Relaxed structures: Fm-3m TiC(100) on F-43m AlP(110)

9 cells of TiC(100) on 4 of AlP(110), with [01-2] along [1-1-1]; the film is strained by +3.1% and −2.8% in the plane and +0.1% along its normal. The learned potential PET-MAD placed the film on the substrate, for up to three pairs of terminations. DFT then relaxed up to 6 Å on each side of the interface, with the rest of the substrate held and the rest of the film rigid, and the same atoms of each slab alone.

The interface (40 Al, 54 C, 40 P and 54 Ti atoms), relaxed in r2SCAN+rVV10:
188
Lattice="7.7267 5.4636 0 -7.7267 5.4636 0 0 0 44.8" pbc="T T F"
P -0.005 1.223 7.245
P -3.868 6.686 7.245
P -0.005 6.686 7.245
P 3.858 6.686 7.245
Al -1.936 2.326 7.853
Al 1.927 2.326 7.853
Al -1.936 7.79 7.853
Al 1.927 7.79 7.853
Al -0.001 0.003 9.267
Al -3.864 5.467 9.267
Al -0.001 5.466 9.267
Al 3.862 5.466 9.267
P -5.797 4.099 9.362
P -1.934 4.099 9.362
P 1.93 4.099 9.362
P 5.793 4.099 9.362
P 0 1.342 11.261
Al -1.93 2.717 11.3
Al 1.933 2.717 11.3
P -3.863 6.806 11.261
P 0 6.806 11.261
P 3.863 6.806 11.261
Al -1.93 8.181 11.3
Al 1.933 8.181 11.3
Al 0 0 13.207
P -5.795 4.098 13.207
P -1.932 4.098 13.207
P 1.932 4.098 13.207
P 5.795 4.098 13.207
Al -3.863 5.464 13.207
Al 0 5.464 13.207
Al 3.863 5.464 13.207
P 0 1.366 15.139
Al -1.932 2.732 15.139
Al 1.932 2.732 15.139
P -3.863 6.83 15.139
P 0 6.83 15.139
P 3.863 6.83 15.139
Al -1.932 8.195 15.139
Al 1.932 8.195 15.139
Al 0 0 17.071
P -5.795 4.098 17.071
P -1.932 4.098 17.071
P 1.932 4.098 17.071
P 5.795 4.098 17.071
Al -3.863 5.464 17.071
Al 0 5.464 17.071
Al 3.863 5.464 17.071
P 0 1.366 19.002
Al -1.932 2.732 19.002
Al 1.932 2.732 19.002
P -3.863 6.83 19.002
P 0 6.83 19.002
P 3.863 6.83 19.002
Al -1.932 8.195 19.002
Al 1.932 8.195 19.002
P -5.852 4.141 20.9
P -1.907 4.117 20.936
Al -3.888 5.43 20.919
Al 0.035 5.429 20.9
Al 3.879 5.453 20.929
P -1.922 9.563 20.883
Al -0.024 0.065 20.983
P 1.961 4.062 21.005
P 3.885 7.043 22.681
Al -2.036 8.086 22.716
P -0.037 6.82 22.797
Al 1.864 8.184 22.751
Al -1.83 2.762 22.868
P -3.928 6.704 22.904
P 0.054 1.354 23.012
Al 1.985 2.749 23.014
P 5.464 4.162 24.337
Al 4.078 5.947 24.686
Al -0.255 10.603 24.743
P 2.154 4.388 24.848
Al -4.006 5.31 24.808
Al 0.053 5.649 24.807
P 1.821 9.284 24.829
P -1.834 4.105 24.879
C 1.868 8.489 26.505
C -1.562 3.591 26.639
C 2.718 4.185 26.607
C 4.431 6.635 26.553
C 0.134 6.082 26.721
C 1.009 1.799 26.777
C -4.12 5.491 26.759
C -2.4 7.848 26.83
C -0.655 10.339 26.75
Ti -1.108 1.489 26.898
Ti -3.691 3.292 26.853
Ti 0.587 3.869 26.906
Ti 4.965 4.457 26.862
Ti -6.293 5.229 26.931
Ti -2.013 5.822 26.923
Ti 2.273 6.358 26.863
Ti -4.556 7.564 26.907
Ti -0.304 8.181 26.891
C -1.147 1.511 28.909
C -3.711 3.319 28.876
C 0.586 3.935 28.921
C 4.876 4.538 28.919
C -1.984 5.746 28.941
C 2.304 6.365 28.881
C -4.569 7.583 28.931
C -0.255 8.189 28.912
Ti 1.021 1.819 29.008
Ti -1.571 3.637 28.986
Ti 2.736 4.238 28.985
C -6.276 5.149 28.951
Ti -4.135 5.448 28.989
Ti 0.158 6.057 28.979
Ti 4.447 6.644 28.964
Ti -2.419 7.891 29.003
Ti 1.871 8.499 28.997
Ti -0.692 10.314 28.991
Ti -1.134 1.507 31.118
C 1.014 1.812 31.097
Ti -3.704 3.321 31.113
C -1.565 3.629 31.074
Ti 0.588 3.94 31.116
C 2.729 4.244 31.075
Ti 4.88 4.548 31.115
Ti -6.281 5.153 31.12
C -4.131 5.453 31.093
Ti -1.991 5.759 31.118
C 0.162 6.063 31.086
Ti 2.306 6.363 31.116
C 4.445 6.667 31.075
Ti -4.563 7.577 31.119
C -2.413 7.881 31.1
Ti -0.274 8.182 31.117
C 1.88 8.488 31.069
C -0.703 10.314 31.092
C -1.13 1.508 33.262
Ti 1.016 1.813 33.254
C -3.706 3.329 33.262
Ti -1.56 3.634 33.254
C 0.587 3.936 33.262
Ti 2.733 4.241 33.254
C 4.88 4.543 33.262
C -6.281 5.15 33.262
Ti -4.135 5.455 33.254
C -1.989 5.757 33.262
Ti 0.157 6.062 33.254
C 2.304 6.364 33.262
Ti 4.45 6.669 33.254
C -4.564 7.578 33.262
Ti -2.418 7.883 33.254
C -0.272 8.185 33.262
Ti 1.875 8.49 33.254
Ti -0.701 10.312 33.254
Ti -1.13 1.509 35.396
C 1.015 1.812 35.413
Ti -3.706 3.33 35.396
C -1.561 3.633 35.413
Ti 0.587 3.937 35.396
C 2.732 4.24 35.413
Ti 4.88 4.544 35.396
Ti -6.281 5.151 35.396
C -4.136 5.454 35.413
Ti -1.989 5.758 35.396
C 0.156 6.061 35.413
Ti 2.304 6.366 35.396
C 4.449 6.668 35.413
Ti -4.564 7.58 35.396
C -2.419 7.882 35.413
Ti -0.272 8.187 35.396
C 1.873 8.489 35.413
C -0.702 10.31 35.413
Ti 1.017 1.812 37.483
Ti -1.559 3.633 37.483
Ti 2.734 4.24 37.483
Ti -4.135 5.454 37.483
Ti 0.158 6.061 37.483
Ti 4.451 6.668 37.483
Ti -2.417 7.882 37.483
Ti 1.875 8.489 37.483
Ti -0.7 10.311 37.483
C -1.13 1.509 37.582
C -3.705 3.331 37.582
C 0.587 3.938 37.582
C 4.88 4.545 37.582
C -6.281 5.152 37.582
C -1.988 5.759 37.582
C 2.304 6.366 37.582
C -4.564 7.58 37.582
C -0.271 8.187 37.582

The strained slab of Fm-3m TiC(100) alone (54 C and 54 Ti atoms), relaxed in r2SCAN+rVV10:
108
Lattice="7.7267 5.4636 0 -7.7267 5.4636 0 0 0 24" pbc="T T F"
C 1.012 1.811 6.577
C -1.563 3.632 6.577
C 2.729 4.239 6.577
C -4.138 5.453 6.577
C 0.154 6.061 6.577
C 4.446 6.668 6.577
C -2.422 7.881 6.577
C 1.871 8.489 6.577
C -0.705 10.31 6.577
Ti -1.134 1.506 6.677
Ti -3.709 3.328 6.677
Ti 0.583 3.935 6.677
Ti 4.876 4.542 6.677
Ti -6.285 5.149 6.677
Ti -1.992 5.756 6.677
Ti 2.3 6.363 6.677
Ti -4.568 7.577 6.677
Ti -0.275 8.184 6.677
C -1.134 1.507 8.75
C -3.709 3.328 8.749
C 0.583 3.935 8.749
C 4.876 4.542 8.749
C -6.285 5.149 8.749
C -1.992 5.756 8.749
C 2.3 6.363 8.749
C -4.568 7.577 8.749
C -0.275 8.184 8.749
Ti 1.012 1.81 8.779
Ti -1.563 3.631 8.779
Ti 2.73 4.238 8.779
Ti -4.139 5.453 8.779
Ti 0.154 6.06 8.779
Ti 4.447 6.667 8.779
Ti -2.422 7.881 8.779
Ti 1.871 8.488 8.779
Ti -0.704 10.309 8.779
Ti -1.134 1.506 10.925
C 1.012 1.81 10.91
Ti -3.709 3.328 10.925
C -1.563 3.631 10.91
Ti 0.583 3.935 10.925
C 2.729 4.238 10.91
Ti 4.876 4.542 10.925
Ti -6.285 5.149 10.925
C -4.139 5.452 10.91
Ti -1.992 5.756 10.925
C 0.154 6.059 10.91
Ti 2.301 6.363 10.925
C 4.447 6.666 10.91
Ti -4.568 7.577 10.925
C -2.422 7.88 10.91
Ti -0.275 8.184 10.925
C 1.871 8.487 10.91
C -0.705 10.308 10.91
C -1.133 1.505 13.085
Ti 1.013 1.81 13.077
C -3.709 3.326 13.085
Ti -1.563 3.631 13.077
C 0.584 3.933 13.085
Ti 2.73 4.238 13.077
C 4.876 4.54 13.085
C -6.285 5.147 13.085
Ti -4.138 5.453 13.077
C -1.992 5.755 13.085
Ti 0.154 6.06 13.077
C 2.301 6.362 13.085
Ti 4.447 6.667 13.077
C -4.568 7.576 13.085
Ti -2.421 7.881 13.077
C -0.275 8.183 13.085
Ti 1.871 8.488 13.077
Ti -0.704 10.309 13.077
Ti -1.133 1.506 15.219
C 1.011 1.809 15.236
Ti -3.709 3.328 15.219
C -1.564 3.63 15.236
Ti 0.584 3.935 15.219
C 2.728 4.237 15.236
Ti 4.876 4.542 15.219
Ti -6.285 5.149 15.219
C -4.14 5.451 15.236
Ti -1.992 5.756 15.219
C 0.153 6.059 15.236
Ti 2.301 6.363 15.219
C 4.446 6.666 15.236
Ti -4.567 7.577 15.219
C -2.423 7.88 15.236
Ti -0.275 8.184 15.219
C 1.87 8.487 15.236
C -0.706 10.308 15.236
Ti 1.013 1.809 17.306
Ti -1.562 3.63 17.306
Ti 2.73 4.237 17.306
Ti -4.138 5.452 17.306
Ti 0.155 6.059 17.306
Ti 4.447 6.666 17.306
Ti -2.421 7.88 17.306
Ti 1.872 8.487 17.306
Ti -0.704 10.308 17.306
C -1.133 1.507 17.405
C -3.709 3.328 17.405
C 0.584 3.935 17.405
C 4.876 4.542 17.405
C -6.284 5.149 17.405
C -1.992 5.756 17.405
C 2.301 6.363 17.405
C -4.567 7.578 17.405
C -0.275 8.185 17.405
